Relaxed surfaces of BaVO3 (Pm-3m)

Miller indices refer to the conventional cell with roughly a = 3.9 Å. A slab's termination, or an adsorbate's site, needn't be the most stable one. Unless it was free, the lattice is the bulk crystal's, which may come from another functional.

A (211) slab (7 Ba, 21 O and 7 V atoms, net moment 7 μB), relaxed in r2SCAN with the first 15 atoms held:
35
Lattice="5.5655 0 0 0 6.8163 0 0 0 26.243" pbc="T T F"
O 1.391 2.272 11.113
O 4.174 2.272 11.113
V 0 1.136 11.917
Ba 0 4.544 11.917
O 2.783 4.544 11.917
O 1.391 0 12.72
O 4.174 0 12.72
O 0 2.272 13.523
Ba 2.783 2.272 13.523
V 2.783 5.68 13.523
O 1.391 4.544 14.326
O 4.174 4.544 14.326
Ba 0 0 15.13
O 2.783 0 15.13
V 0 3.408 15.13
O 1.266 6.532 7.965
O 4.3 6.532 7.965
Ba 0 2.256 8.548
O 2.783 2.316 8.822
V 0 5.862 8.78
O 1.38 4.407 9.515
O 4.185 4.407 9.515
V 2.783 3.424 10.091
Ba 2.783 0 10.242
O 0 6.803 10.29
O 1.361 2.292 16.038
O 4.204 2.292 16.038
Ba 2.783 4.598 16.655
V 2.783 1.327 16.872
O 0 4.515 16.994
O 1.44 0.02 17.797
O 4.125 0.02 17.797
V 0 5.944 18.135
O 2.783 2.342 18.3
Ba 0 2.381 18.412
